Relaxed structures: In0.5Ga0.5P/In0.3125Al0.625Ga0.0625P on GaAs(001)

Each layer is strained to the substrate's lattice, and an alloy is one quasirandom cell.

A superlattice of the two layers (Al15Ga14In19P48), relaxed in r2SCAN:
96
Lattice="7.9917 0 0 0 7.9917 0 0 0 33.5494" pbc="T T T"
Ga 3.997 4.01 0.632
Ga 7.979 4.017 0.612
Ga 4.003 7.97 0.62
In 7.978 7.98 0.698
P 1.99 3.999 1.905
P 2.126 0.004 2.03
P 5.989 4.076 1.966
P 5.86 7.899 2.091
Ga 5.946 5.948 3.44
In 2.045 2.044 3.498
In 5.953 2.033 3.483
In 2.033 5.955 3.495
P 7.865 5.99 4.819
P 4.115 5.882 4.948
P -0.001 1.991 4.954
P 4.004 2.111 5.083
Ga 4.041 4.038 6.431
In 7.953 4.033 6.419
In 7.945 7.944 6.425
In 4.036 7.954 6.427
P 2.109 4.106 7.786
P 5.888 4.001 7.906
P 1.995 7.879 7.905
P 5.991 0.004 8.025
In 2.038 2.033 9.261
Ga 5.954 2.039 9.279
Ga 2.042 5.953 9.252
Ga 5.962 5.962 9.265
P 0.004 5.876 10.509
P 7.885 2.123 10.621
P 4.004 5.994 10.636
P 4.106 1.993 10.748
In 7.962 7.958 11.947
Ga 4.032 4.031 11.998
Ga 7.952 4.04 11.994
Ga 4.044 7.951 12.029
P 2.003 4.004 13.241
P 2.078 0 13.326
P 5.983 4.11 13.377
P 5.937 7.878 13.46
In 2.013 2.029 14.814
In 5.985 2.022 14.833
In 2.01 5.971 14.824
Ga 5.985 5.969 14.862
P 0.01 2.107 16.347
P 7.908 5.888 16.265
P 4.084 6.064 16.278
P 3.991 1.919 16.363
Ga 7.981 4.014 17.74
Al 4.009 7.971 17.692
In 7.986 7.973 17.716
In 4.005 4.016 17.764
P 2.115 7.97 19.128
P 5.881 7.987 19.13
P 1.898 4.012 19.183
P 6.096 3.998 19.187
Al 5.983 1.975 20.443
Al 2.016 1.975 20.453
Al 2.015 6.012 20.486
Al 5.983 6.014 20.452
P 7.98 1.884 21.72
P 7.975 6.106 21.735
P 4.017 2.009 21.804
P 4.022 5.982 21.818
Al 4.034 0.002 23.142
Al 7.959 0.002 23.144
Al 4.034 3.993 23.149
In 7.945 3.991 23.144
P 1.991 0.001 24.368
P 2.103 3.995 24.464
P 6.009 0.002 24.552
P 5.877 3.994 24.646
In 2.011 1.972 25.94
Al 5.976 1.979 25.939
In 2.011 6.02 25.939
Al 5.976 6.013 25.94
P 7.889 2.091 27.338
P 7.89 5.902 27.342
P 4.097 1.867 27.367
P 4.096 6.124 27.371
In 4.02 3.993 28.735
Al 4.03 0.003 28.814
In 7.955 0.003 28.779
Ga 7.946 3.993 28.763
P 1.91 3.988 30.143
P 2.085 0.009 30.195
P 6.066 3.993 30.211
P 5.901 0.004 30.264
Al 2.004 2.018 31.506
Al 5.984 2.017 31.529
Al 2.004 5.975 31.471
Al 5.983 5.976 31.517
P 7.986 2.071 32.801
P 0.008 5.927 32.765
P 3.984 5.973 32.822
P 4 2.014 32.857
